Relaxed structures: MgTiO3

The amount of Ir in MgTiO3 was varied, by putting it in place of one Ti atom in cells of 70, 40 and 20 atoms. In each cell the atoms and the lattice relaxed.

Ir substituting for Ti in MgTiO3 (R3c), 7.14% Ir, spin-polarized, relaxed in HSE06:
{"group": "R3", "cell": {"a": 13.396, "c": 13.696}, "sites": [["Ir", "3a", 0, 0, 0.2026], ["Mg", "3a", 0, 0, 0.4998], ["Mg", "3a", 0, 0, 0.9949], ["Mg", "9b", 0.0461, 0.2375, 0.6671], ["Mg", "9b", 0.0471, 0.238, 0.1688], ["Mg", "9b", 0.1428, 0.7141, 0.9999], ["Mg", "9b", 0.1438, 0.7152, 0.4996], ["O", "9b", 0.0011, 0.6531, 0.7744], ["O", "9b", 0.0169, 0.3424, 0.9414], ["O", "9b", 0.0334, 0.9041, 0.1079], ["O", "9b", 0.0373, 0.5781, 0.2752], ["O", "9b", 0.0397, 0.5545, 0.9416], ["O", "9b", 0.0488, 0.8901, 0.4423], ["O", "9b", 0.0619, 0.9201, 0.7744], ["O", "9b", 0.0657, 0.5817, 0.6082], ["O", "9b", 0.1267, 0.3798, 0.4409], ["O", "9b", 0.1329, 0.0552, 0.608], ["O", "9b", 0.1393, 0.0318, 0.2772], ["O", "9b", 0.1445, 0.367, 0.7746], ["O", "9b", 0.1577, 0.3958, 0.1093], ["O", "9b", 0.16, 0.0576, 0.9407], ["Ti", "3a", 0, 0, 0.7147], ["Ti", "9b", 0.0461, 0.2354, 0.3812], ["Ti", "9b", 0.0473, 0.2382, 0.8812], ["Ti", "9b", 0.1412, 0.7162, 0.7132], ["Ti", "9b", 0.1434, 0.7149, 0.2148]]}

Ir substituting for Ti in MgTiO3 (R3c), 7.14% Ir, spin-polarized, relaxed in PBEsol:
{"group": "R3", "cell": {"a": 13.422, "c": 13.696}, "sites": [["Ir", "3a", 0, 0, 0.2022], ["Mg", "3a", 0, 0, 0.4996], ["Mg", "3a", 0, 0, 0.9946], ["Mg", "9b", 0.0461, 0.2376, 0.6668], ["Mg", "9b", 0.0472, 0.2381, 0.1685], ["Mg", "9b", 0.1424, 0.7139, 0.9999], ["Mg", "9b", 0.1439, 0.7154, 0.4992], ["O", "9b", 0.0007, 0.6528, 0.7746], ["O", "9b", 0.0175, 0.343, 0.9416], ["O", "9b", 0.033, 0.9038, 0.1081], ["O", "9b", 0.0373, 0.5778, 0.2752], ["O", "9b", 0.0399, 0.5544, 0.9418], ["O", "9b", 0.0485, 0.8899, 0.4424], ["O", "9b", 0.0621, 0.9201, 0.7745], ["O", "9b", 0.0659, 0.5821, 0.6084], ["O", "9b", 0.1265, 0.3798, 0.4411], ["O", "9b", 0.1326, 0.0549, 0.6081], ["O", "9b", 0.1388, 0.0319, 0.2777], ["O", "9b", 0.1442, 0.3669, 0.7748], ["O", "9b", 0.1579, 0.3956, 0.1094], ["O", "9b", 0.1601, 0.0578, 0.9408], ["Ti", "3a", 0, 0, 0.7145], ["Ti", "9b", 0.0459, 0.2352, 0.3809], ["Ti", "9b", 0.0474, 0.2382, 0.8809], ["Ti", "9b", 0.1412, 0.7162, 0.7129], ["Ti", "9b", 0.1434, 0.7149, 0.2146]]}

Ir substituting for Ti in MgTiO3 (R3c), 7.14% Ir, spin-polarized, relaxed in r2SCAN:
{"group": "R3", "cell": {"a": 13.423, "c": 13.739}, "sites": [["Ir", "3a", 0, 0, 0.7972], ["Mg", "3a", 0, 0, 0.0043], ["Mg", "3a", 0, 0, 0.4996], ["Mg", "9b", 0.0473, 0.8092, 0.6661], ["Mg", "9b", 0.0486, 0.8105, 0.1665], ["Mg", "9b", 0.1419, 0.4292, 0.9991], ["Mg", "9b", 0.1424, 0.4286, 0.4974], ["O", "9b", 0.0071, 0.3242, 0.7254], ["O", "9b", 0.0137, 0.6799, 0.5591], ["O", "9b", 0.0328, 0.1401, 0.7229], ["O", "9b", 0.034, 0.4772, 0.5589], ["O", "9b", 0.0469, 0.4609, 0.8926], ["O", "9b", 0.0544, 0.1329, 0.3923], ["O", "9b", 0.0575, 0.1592, 0.0595], ["O", "9b", 0.0615, 0.4907, 0.2243], ["O", "9b", 0.1268, 0.7561, 0.0585], ["O", "9b", 0.1299, 0.0957, 0.8924], ["O", "9b", 0.1423, 0.0808, 0.2258], ["O", "9b", 0.1498, 0.7515, 0.7253], ["O", "9b", 0.1519, 0.778, 0.392], ["O", "9b", 0.1577, 0.1095, 0.558], ["Ti", "3a", 0, 0, 0.2852], ["Ti", "9b", 0.0482, 0.8101, 0.4518], ["Ti", "9b", 0.0496, 0.8079, 0.9534], ["Ti", "9b", 0.1425, 0.4285, 0.7853], ["Ti", "9b", 0.144, 0.4313, 0.2853]]}

Ir substituting for Ti in MgTiO3 (R3c), 12.5% Ir, spin-polarized, relaxed in HSE06:
{"group": "R3", "cell": {"a": 10.133, "c": 13.702}, "sites": [["Ir", "3a", 0, 0, 0.2018], ["Mg", "3a", 0, 0, 0.5011], ["Mg", "3a", 0, 0, 0.9961], ["Mg", "9b", 0.1658, 0.3346, 0.3332], ["Mg", "9b", 0.1665, 0.833, 0.8343], ["O", "9b", 0.0055, 0.8174, 0.9411], ["O", "9b", 0.006, 0.3167, 0.9418], ["O", "9b", 0.006, 0.1885, 0.4419], ["O", "9b", 0.0067, 0.6888, 0.442], ["O", "9b", 0.0151, 0.1608, 0.108], ["O", "9b", 0.0164, 0.8561, 0.6084], ["O", "9b", 0.1728, 0.0219, 0.7749], ["O", "9b", 0.177, 0.1556, 0.2776], ["Ti", "3a", 0, 0, 0.7152], ["Ti", "9b", 0.1666, 0.3334, 0.5486], ["Ti", "9b", 0.1674, 0.8265, 0.046]]}

Ir substituting for Ti in MgTiO3 (R3c), 12.5% Ir, spin-polarized, relaxed in PBEsol:
{"group": "R3", "cell": {"a": 10.153, "c": 13.695}, "sites": [["Ir", "3a", 0, 0, 0.2014], ["Mg", "3a", 0, 0, 0.5007], ["Mg", "3a", 0, 0, 0.9964], ["Mg", "9b", 0.0005, 0.5004, 0.5008], ["Mg", "9b", 0.1659, 0.3346, 0.3332], ["O", "9b", 0.0058, 0.8174, 0.9413], ["O", "9b", 0.0061, 0.3166, 0.9422], ["O", "9b", 0.0069, 0.6886, 0.4421], ["O", "9b", 0.0072, 0.1889, 0.4419], ["O", "9b", 0.0154, 0.1614, 0.1082], ["O", "9b", 0.016, 0.8562, 0.6086], ["O", "9b", 0.1732, 0.0223, 0.7751], ["O", "9b", 0.1768, 0.1552, 0.2771], ["Ti", "3a", 0, 0, 0.7151], ["Ti", "9b", 0.0003, 0.5002, 0.2151], ["Ti", "9b", 0.1676, 0.8268, 0.0458]]}

Ir substituting for Ti in MgTiO3 (R3c), 12.5% Ir, spin-polarized, relaxed in r2SCAN:
{"group": "R3", "cell": {"a": 10.152, "c": 13.744}, "sites": [["Ir", "3a", 0, 0, 0.2019], ["Mg", "3a", 0, 0, 0.5016], ["Mg", "3a", 0, 0, 0.9968], ["Mg", "9b", 0, 0.5001, 0.5015], ["Mg", "9b", 0.1658, 0.3347, 0.334], ["O", "9b", 0.0059, 0.8185, 0.9409], ["O", "9b", 0.0064, 0.3179, 0.9416], ["O", "9b", 0.0067, 0.1877, 0.4416], ["O", "9b", 0.0071, 0.6879, 0.4418], ["O", "9b", 0.014, 0.1609, 0.1076], ["O", "9b", 0.0151, 0.8553, 0.6082], ["O", "9b", 0.1732, 0.0211, 0.7747], ["O", "9b", 0.1765, 0.6871, 0.9439], ["Ti", "3a", 0, 0, 0.7154], ["Ti", "9b", 0.0001, 0.5, 0.2153], ["Ti", "9b", 0.1673, 0.8264, 0.0461]]}

Ir substituting for Ti in MgTiO3 (R3c), 25% Ir, spin-polarized, relaxed in HSE06:
20
Lattice="-5.0712 0 0 2.5356 -4.3918 0 2.5356 -1.4639 9.1182" pbc="T T T"
O -0.675 -4.469 0.756
O 1.672 -2.742 0.756
O -0.997 -1.573 0.756
Ir 0 -2.928 1.78
Mg -2.536 -1.464 2.197
O 0.893 -4.215 3.082
O -1.561 -3.058 3.082
O 0.668 -1.511 3.082
Ti 2.536 -4.392 3.958
Mg 0 -2.928 4.647
O -1 -4.54 5.345
O 1.897 -2.988 5.345
O -0.897 -1.255 5.345
Ti -2.536 -1.464 6.22
Mg 2.536 -4.392 6.878
O 0.641 -4.448 7.603
O -1.637 -2.723 7.603
O 0.996 -1.612 7.603
Ti 0 -2.928 8.487
Mg 2.536 -1.464 9.117

Ir substituting for Ti in MgTiO3 (R3c), 25% Ir, spin-polarized, relaxed in PBEsol:
20
Lattice="-5.0874 0 0 2.5437 -4.4058 0 2.5437 -1.4686 9.097" pbc="T T T"
Mg 0 0 0.001
O -0.667 -4.48 0.758
O 1.67 -2.743 0.758
O -1.003 -1.588 0.758
Ir 0 -2.937 1.794
Mg -2.544 -1.469 2.206
O 0.906 -4.229 3.053
O -1.572 -3.076 3.053
O 0.665 -1.507 3.053
Ti 2.544 -4.406 3.96
Mg 0 -2.937 4.625
O -1.001 -4.554 5.327
O 1.901 -2.996 5.327
O -0.899 -1.262 5.327
Ti -2.544 -1.469 6.21
Mg 2.544 -4.406 6.871
O 0.643 -4.466 7.588
O -1.645 -2.73 7.588
O 1.002 -1.616 7.588
Ti 0 -2.937 8.478

Ir substituting for Ti in MgTiO3 (R3c), 25% Ir, spin-polarized, relaxed in r2SCAN:
20
Lattice="-5.0822 0 0 2.5411 -4.4013 0 2.5411 -1.4671 9.1495" pbc="T T T"
O -0.686 -4.481 0.762
O 1.682 -2.754 0.762
O -0.997 -1.567 0.762
Ir 0 -2.934 1.785
Mg -2.541 -1.467 2.201
O 0.889 -4.233 3.093
O -1.569 -3.055 3.093
O 0.68 -1.515 3.093
Ti 2.541 -4.401 3.973
Mg 0 -2.934 4.65
O -0.998 -4.54 5.367
O 1.89 -2.996 5.367
O -0.891 -1.267 5.367
Ti -2.541 -1.467 6.24
Mg 2.541 -4.401 6.892
O 0.654 -4.462 7.635
O -1.65 -2.737 7.635
O 0.996 -1.604 7.635
Ti 0 -2.934 8.515
Mg -2.541 -1.467 9.135
